Relaxed structures from a DFT study of an ordered monolayer of the amine C6H7N (R-NH2 → RNH2*, R = phenyl) on bare monoclinic HfO2(001)

They can include metastable forms, forms that only their symmetry keeps from distorting, and reference structures, such as a clean host or a free molecule. Many lattices were held, and may come from another functional. Learned potentials proposed many of the starting structures, and made any amorphous part.

A slab (12 C, 14 H, 16 Hf, 2 N and 32 O atoms), relaxed in rev-vdW-DF2 with the first 12 atoms held:
76
Lattice="-5.0895 5.1842 0 -5.0895 -5.1842 0 0 0 36" pbc="T T F"
O -6.136 -1.498 1
O -6.136 3.686 1
O -8.889 1.035 1.263
O -3.799 1.035 1.263
Hf -7.373 -0.235 1.895
Hf -2.283 -0.235 1.895
Hf -4.983 -2.785 2.099
Hf -4.983 2.399 2.099
O -8.629 -1.515 2.667
O -3.539 -1.515 2.667
O -6.546 1.299 2.998
O -1.456 1.299 2.998
O -6.245 -1.218 3.581
O -6.245 3.966 3.581
O -4.227 -3.569 4.003
O -4.226 1.615 4.003
Hf -7.708 -2.368 4.469
Hf -2.618 -2.368 4.469
Hf -5.435 0.231 4.826
Hf -0.346 0.231 4.826
O -8.921 -0.973 5.26
O -3.831 -0.973 5.26
O -7.002 1.311 5.75
O -1.912 1.311 5.75
O -6.577 -1.338 6.186
O -1.488 -1.339 6.186
O -4.661 -4.218 6.684
O -4.66 0.966 6.683
Hf -8.116 -0.225 7.101
Hf -3.026 -0.225 7.101
Hf -5.877 -2.822 7.488
Hf -5.877 2.362 7.488
O -4.225 -1.651 7.862
O -4.225 3.533 7.863
O -7.388 1.246 8.391
O -2.298 1.246 8.391
O -6.974 -1.262 8.885
O -1.885 -1.262 8.884
O -5.018 -3.609 9.334
O -5.018 1.574 9.334
Hf -3.488 -2.385 9.74
Hf -3.489 2.8 9.741
Hf -6.249 0.23 10.122
Hf -1.161 0.231 10.121
O -4.551 -0.926 10.592
O -4.552 4.258 10.592
O -7.408 1.692 10.98
O -2.319 1.694 10.98
H -6.94 -1.887 11.944
H -1.852 -1.886 11.944
N -6.984 -0.858 12.11
N -1.898 -0.857 12.108
H -7.977 -0.582 12.175
H -2.891 -0.583 12.172
H -4.871 -2.136 13.115
H -4.874 3.052 13.116
C -6.251 -0.485 13.284
C -1.166 -0.482 13.283
C -5.152 -1.251 13.691
H -7.485 1.236 13.689
H -2.403 1.237 13.686
C -5.156 3.937 13.692
C -6.629 0.643 14.021
C -1.546 0.646 14.019
C -4.445 -0.895 14.84
C -4.45 4.295 14.84
C -5.926 -4.192 15.17
H -8.686 -1.494 15.158
H -3.592 -1.502 15.157
C -5.919 0.987 15.173
C -9.921 0.231 15.585
C -4.824 0.224 15.586
H -6.229 -3.312 15.743
H -6.22 1.867 15.747
H -9.364 0.508 16.483
H -4.267 0.5 16.484

A slab (12 C, 14 H, 16 Hf, 2 N and 32 O atoms), relaxed in rev-vdW-DF2 with the first 12 atoms held:
76
Lattice="5.0895 0 0 0 10.3684 0 0 0 36" pbc="T T F"
O 4.043 3.686 1
O 4.043 8.87 1
O 1.29 1.035 1.263
O 1.29 6.219 1.263
Hf 2.806 4.949 1.895
Hf 2.806 10.133 1.895
Hf 0.106 2.399 2.099
Hf 0.106 7.583 2.099
O 1.55 3.67 2.667
O 1.55 8.854 2.667
O 3.633 1.3 2.998
O 3.633 6.484 2.998
O 3.934 3.967 3.581
O 3.934 9.151 3.581
O 0.862 1.616 4.004
O 0.862 6.8 4.004
Hf 2.472 2.816 4.468
Hf 2.472 8 4.468
Hf 4.744 0.23 4.826
Hf 4.744 5.414 4.826
O 1.258 4.211 5.259
O 1.258 9.395 5.259
O 3.177 1.309 5.75
O 3.177 6.494 5.75
O 3.603 3.844 6.184
O 3.603 9.028 6.185
O 0.429 0.963 6.684
O 0.429 6.147 6.685
Hf 2.064 4.957 7.1
Hf 2.064 10.142 7.1
Hf 4.303 2.361 7.487
Hf 4.303 7.545 7.487
O 0.866 3.529 7.86
O 0.867 8.713 7.86
O 2.792 1.243 8.391
O 2.793 6.427 8.392
O 3.207 3.919 8.882
O 3.208 9.104 8.882
O 0.073 1.572 9.333
O 0.074 6.757 9.333
Hf 1.604 2.797 9.739
Hf 1.605 7.981 9.739
Hf 3.932 0.228 10.12
Hf 3.932 5.413 10.119
O 0.542 4.256 10.588
O 0.541 9.44 10.589
O 2.775 1.692 10.979
O 2.775 6.875 10.979
H 3.251 3.295 11.942
H 3.247 8.48 11.943
N 3.206 4.324 12.107
N 3.204 9.509 12.108
H 2.214 4.599 12.18
H 2.213 9.786 12.181
H 0.241 3.053 13.099
H 0.233 8.231 13.101
C 3.949 4.703 13.274
C 3.949 9.887 13.274
H 2.723 1.244 13.681
C 5.054 3.94 13.674
H 2.716 6.422 13.683
C 5.051 9.12 13.675
C 3.582 0.652 14.008
C 3.577 5.833 14.01
C 0.683 4.303 14.813
C 0.683 9.483 14.811
C 4.308 1.003 15.148
H 1.539 3.699 15.124
H 1.538 8.877 15.122
C 4.3 6.185 15.151
C 0.316 0.241 15.553
C 0.31 5.426 15.557
H 4.015 1.888 15.718
H 4.002 7.067 15.724
H 0.884 0.522 16.442
H 0.875 5.707 16.448

A slab (12 C, 14 H, 16 Hf, 2 N and 32 O atoms), relaxed in rev-vdW-DF2 with the first 12 atoms held:
76
Lattice="10.179 0 0 0 5.1842 0 0 0 36" pbc="T T F"
O 4.043 3.686 1
O 9.132 3.686 1
O 1.29 1.035 1.263
O 6.38 1.035 1.263
Hf 2.806 4.949 1.895
Hf 7.896 4.949 1.895
Hf 0.106 2.399 2.099
Hf 5.196 2.399 2.099
O 1.55 3.67 2.667
O 6.64 3.67 2.667
O 3.633 1.3 2.998
O 8.723 1.3 2.998
O 3.933 3.968 3.582
O 9.023 3.968 3.583
O 0.862 1.616 4.003
O 5.952 1.616 4.003
Hf 2.471 2.817 4.471
Hf 7.56 2.817 4.471
Hf 4.743 0.232 4.828
Hf 9.833 0.232 4.828
O 1.257 4.211 5.261
O 6.346 4.211 5.261
O 3.178 1.312 5.749
O 8.268 1.312 5.749
O 3.601 3.848 6.189
O 8.69 3.847 6.189
O 0.43 0.969 6.685
O 5.52 0.97 6.684
Hf 2.062 4.96 7.103
Hf 7.151 4.96 7.103
Hf 4.305 2.366 7.49
Hf 9.394 2.366 7.491
O 0.865 3.536 7.865
O 5.954 3.537 7.865
O 2.794 1.245 8.388
O 7.885 1.245 8.388
O 3.21 3.923 8.895
O 8.299 3.923 8.897
O 0.069 1.575 9.341
O 5.158 1.574 9.34
Hf 1.608 2.805 9.749
Hf 6.697 2.805 9.749
Hf 3.916 0.249 10.123
Hf 9.006 0.251 10.123
O 0.558 4.252 10.607
O 5.644 4.25 10.607
O 2.738 1.678 10.976
O 7.826 1.676 10.976
H 0.61 0.779 12.205
H 5.684 0.786 12.206
H 3.937 3.548 12.243
H 9.045 3.554 12.247
N 3.443 4.454 12.241
N 8.543 4.455 12.246
H 2.437 4.266 12.349
H 7.539 4.259 12.361
C 5.047 0.943 13.085
C 10.151 0.944 13.082
C 3.897 0.168 13.284
C 8.996 0.176 13.283
H 1.224 2.519 13.831
H 6.294 2.52 13.84
C 0.325 1.924 14.011
C 5.399 1.918 14.02
C 3.144 0.34 14.448
C 8.24 0.36 14.442
H 2.249 4.916 14.606
H 7.34 4.943 14.601
C 4.63 2.112 15.17
C 9.732 2.13 15.157
C 3.51 1.306 15.388
C 8.606 1.332 15.375
H 4.901 2.885 15.892
H 10.005 2.907 15.875
H 2.902 1.439 16.286
H 7.995 1.475 16.27

A slab (12 C, 14 H, 24 Hf, 2 N and 48 O atoms), relaxed in rev-vdW-DF2 with the first 18 atoms held:
100
Lattice="-10.179 5.1842 0 -5.0895 -5.1842 0 0 0 36" pbc="T T F"
O -11.226 -1.498 1
O -6.136 -1.498 1
O -11.226 3.686 1
O -13.978 1.035 1.263
O -8.889 1.035 1.263
O -3.799 1.035 1.263
Hf -12.462 -0.235 1.895
Hf -7.373 -0.235 1.895
Hf -2.283 -0.235 1.895
Hf -4.983 -2.785 2.099
Hf -10.072 2.399 2.099
Hf -4.983 2.399 2.099
O -8.629 -1.515 2.667
O -3.539 -1.515 2.667
O -8.629 3.67 2.667
O -6.546 -3.885 2.998
O -11.635 1.299 2.998
O -6.546 1.299 2.998
O -11.334 -1.207 3.56
O -6.243 -1.226 3.583
O -11.335 3.965 3.591
O -4.226 -3.592 4.01
O -9.316 1.61 3.995
O -4.219 1.608 4.001
Hf -7.699 2.807 4.447
Hf -7.7 -2.379 4.47
Hf -2.606 -2.398 4.473
Hf -10.539 0.24 4.825
Hf -5.411 0.213 4.814
Hf -5.429 -4.974 4.851
O -8.925 -0.971 5.26
O -3.831 -1.015 5.275
O -8.943 4.153 5.313
O -12.119 1.272 5.74
O -6.982 1.289 5.7
O -6.999 -3.897 5.751
O -11.65 -1.351 6.107
O -6.585 -1.369 6.196
O -1.478 -1.368 6.201
O -4.672 -4.24 6.734
O -4.65 0.939 6.674
O -9.747 1.019 6.693
Hf -3.041 -0.282 7.109
Hf -13.175 -0.247 7.101
Hf -8.1 -0.185 7.054
Hf -5.827 2.401 7.424
Hf -5.913 -2.853 7.505
Hf -10.9 2.434 7.589
O -4.284 -1.684 7.887
O -9.311 -1.562 7.875
O -9.321 3.631 8.041
O -7.393 1.334 8.266
O -7.509 -3.893 8.359
O -12.472 1.252 8.407
O -11.96 -1.295 8.698
O -6.973 -1.224 8.943
O -1.924 -1.248 8.853
O -5.046 1.651 9.329
O -5.134 -3.638 9.492
O -10.102 1.661 9.46
Hf -3.443 -2.474 9.735
Hf -8.303 2.559 9.707
Hf -8.73 -2.178 9.806
Hf -11.454 0.209 10.102
Hf -1.583 0.446 10.141
Hf -5.994 0.091 10.15
O -4.204 -0.838 10.552
O -9.861 -0.876 10.726
O -7.416 1.26 10.896
O -12.99 -1.026 10.995
O -12.494 1.683 11.015
O -7.635 -3.295 11.053
H -11.313 3.288 11.413
N -11.005 4.264 11.557
H -13.502 -0.711 11.772
N -6.394 -0.772 12.314
H -6.323 -1.795 12.391
H -4.794 -3.89 12.533
H -7.363 -0.5 12.517
C -10.394 4.387 12.796
C -4.738 -4.753 13.207
C -5.461 -0.066 13.17
H -6.642 1.745 13.181
H -4.06 -1.711 13.271
H -10.702 2.323 13.376
C -5.716 1.267 13.51
C -4.269 -0.68 13.566
C -10.27 3.284 13.675
C -4.767 1.981 14.247
C -3.331 0.04 14.304
C -14.272 0.554 14.438
H -10.062 -2.163 14.509
H -2.397 -0.441 14.603
C -3.575 1.374 14.642
H -3.665 -3.666 14.726
C -9.621 3.415 14.9
H -7.923 -3.249 15.215
C -14.163 -0.543 15.295
H -9.54 2.546 15.557
H -13.655 -0.446 16.256

A slab (12 C, 14 H, 24 Hf, 2 N and 48 O atoms), relaxed in rev-vdW-DF2 with the first 18 atoms held:
100
Lattice="-10.179 5.1842 0 -5.0895 -5.1842 0 0 0 36" pbc="T T F"
O -11.226 -1.498 1
O -6.136 -1.498 1
O -11.226 3.686 1
O -13.978 1.035 1.263
O -8.889 1.035 1.263
O -3.799 1.035 1.263
Hf -12.462 -0.235 1.895
Hf -7.373 -0.235 1.895
Hf -2.283 -0.235 1.895
Hf -4.983 -2.785 2.099
Hf -10.072 2.399 2.099
Hf -4.983 2.399 2.099
O -8.629 -1.515 2.667
O -3.539 -1.515 2.667
O -8.629 3.67 2.667
O -6.546 -3.885 2.998
O -11.635 1.299 2.998
O -6.546 1.299 2.998
O -11.33 3.979 3.549
O -11.332 -1.229 3.581
O -6.244 -1.216 3.591
O -4.23 -3.573 3.995
O -9.302 1.598 3.995
O -4.228 1.586 4.019
Hf -2.607 -2.376 4.438
Hf -7.682 -2.414 4.474
Hf -7.692 2.794 4.468
Hf -5.447 -4.949 4.829
Hf -10.493 0.208 4.81
Hf -5.427 0.203 4.864
O -8.921 4.206 5.249
O -8.927 -1.045 5.279
O -3.849 -1.025 5.31
O -12.068 1.282 5.682
O -7.04 -3.935 5.755
O -7.011 1.267 5.759
O -1.466 -1.358 6.072
O -11.675 -1.39 6.196
O -6.566 -1.402 6.191
O -4.654 -4.17 6.693
O -9.727 0.935 6.664
O -4.69 0.936 6.777
Hf -13.17 -0.168 7.027
Hf -8.121 -0.31 7.081
Hf -2.987 -0.258 7.096
Hf -10.889 2.426 7.398
Hf -5.934 2.326 7.539
Hf -5.808 -2.776 7.648
O -9.432 -1.637 7.924
O -9.306 3.669 7.868
O -4.201 -1.608 8.003
O -12.393 1.294 8.264
O -7.541 1.272 8.354
O -7.471 -3.928 8.462
O -1.755 -1.284 8.632
O -7.002 -1.269 8.812
O -12.079 -1.222 8.956
O -10.105 1.741 9.318
O -5.059 -3.504 9.502
O -5.263 1.625 9.601
Hf -3.207 -2.629 9.691
Hf -8.561 -2.482 9.711
Hf -8.817 3.18 9.833
Hf -11.045 0.148 10.053
Hf -6.964 0.481 10.138
Hf -1.481 0.163 10.194
O -8.949 -0.611 10.492
O -10.019 4.355 10.8
O -3.022 -1.024 10.851
O -12.44 1.196 10.865
O -7.464 -3.395 11.076
O -7.786 1.997 11.082
H -4.717 -0.878 11.334
H -6.144 -1.792 11.608
N -5.739 -0.835 11.596
H -6.671 3.308 12.007
N -11.165 -1.028 12.103
H -10.192 -1.34 12.209
H -4.069 0.989 12.585
C -5.902 -0.136 12.844
C -11.555 -0.216 13.229
C -4.967 0.846 13.198
H -9.738 0.96 13.159
H -7.741 -1.144 13.353
H -8.373 3.989 13.474
C -7.032 -0.361 13.638
C -10.702 0.806 13.655
C -12.8 -0.401 13.829
C -5.19 1.619 14.338
H -9.55 -2.802 14.623
C -11.104 1.646 14.695
C -7.242 0.421 14.774
C -13.195 0.448 14.864
H -10.44 2.449 15.022
C -6.331 1.422 15.121
H -14.173 0.308 15.329
C -12.351 1.472 15.3
H -8.13 0.251 15.387
H -6.504 2.042 16.003
H -12.667 2.138 16.105

A slab (12 C, 14 H, 24 Hf, 2 N and 48 O atoms), relaxed in rev-vdW-DF2 with the first 18 atoms held:
100
Lattice="-10.179 5.1842 0 -5.0895 -5.1842 0 0 0 36" pbc="T T F"
O -11.226 -1.498 1
O -6.136 -1.498 1
O -11.226 3.686 1
O -13.978 1.035 1.263
O -8.889 1.035 1.263
O -3.799 1.035 1.263
Hf -12.462 -0.235 1.895
Hf -7.373 -0.235 1.895
Hf -2.283 -0.235 1.895
Hf -4.983 -2.785 2.099
Hf -10.072 2.399 2.099
Hf -4.983 2.399 2.099
O -8.629 -1.515 2.667
O -3.539 -1.515 2.667
O -8.629 3.67 2.667
O -6.546 -3.885 2.998
O -11.635 1.299 2.998
O -6.546 1.299 2.998
O -11.332 -1.221 3.579
O -6.248 -1.218 3.591
O -11.337 3.968 3.583
O -4.227 -3.569 4
O -9.309 1.607 3.995
O -4.222 1.606 3.999
Hf -7.708 -2.373 4.475
Hf -2.622 -2.366 4.468
Hf -7.704 2.812 4.467
Hf -5.438 -4.95 4.827
Hf -10.519 0.228 4.821
Hf -5.432 0.231 4.831
O -8.93 -0.996 5.28
O -3.84 -0.986 5.278
O -8.923 4.209 5.257
O -12.081 1.316 5.738
O -6.994 1.309 5.742
O -7 -3.873 5.755
O -11.665 -1.338 6.183
O -6.58 -1.34 6.211
O -1.49 -1.326 6.185
O -4.656 -4.211 6.682
O -9.735 0.978 6.66
O -4.643 0.981 6.682
Hf -13.207 -0.229 7.093
Hf -8.118 -0.227 7.113
Hf -3.033 -0.232 7.118
Hf -5.879 -2.832 7.508
Hf -10.951 2.376 7.459
Hf -5.865 2.367 7.49
O -4.228 -1.657 7.895
O -9.344 -1.603 7.93
O -9.308 3.535 7.856
O -7.384 -3.952 8.403
O -12.45 1.246 8.37
O -7.356 1.238 8.372
O -12.068 -1.268 8.879
O -7.001 -1.271 8.926
O -1.881 -1.288 8.895
O -5.01 -3.631 9.344
O -10.062 1.549 9.276
O -4.995 1.562 9.334
Hf -8.603 -2.375 9.807
Hf -3.474 -2.42 9.759
Hf -8.555 2.807 9.756
Hf -11.291 0.255 10.045
Hf -6.232 0.222 10.127
Hf -1.166 0.212 10.136
O -4.526 -0.967 10.6
O -9.666 4.231 10.57
O -9.749 -0.96 10.702
O -7.436 1.638 10.946
O -7.419 -3.501 10.991
O -12.47 1.566 10.989
H -6.877 -1.867 12.031
H -12.05 3.26 11.975
N -1.866 -0.896 12.127
N -6.938 -0.835 12.134
H -7.931 -0.569 12.217
H -2.838 -0.584 12.271
H -10.018 2.818 13.05
C -6.161 -0.352 13.245
H -4.87 -2.084 13.279
C -1.029 -0.577 13.255
H -7.266 1.49 13.399
C -10.176 3.736 13.62
H -7.137 -3.91 13.677
C -5.089 -1.112 13.727
C -6.451 0.893 13.814
C -1.235 0.606 13.971
C -9.353 4.051 14.699
C -4.318 -0.63 14.785
C -5.672 1.366 14.872
H -8.549 3.365 14.98
C -5.501 -4.277 15.059
H -3.486 -1.23 15.161
H -5.907 2.335 15.317
C -14.646 0.044 15.424
C -4.605 0.611 15.361
H -5.673 -3.357 15.621
H -3.996 0.985 16.186
H -14.004 0.284 16.273
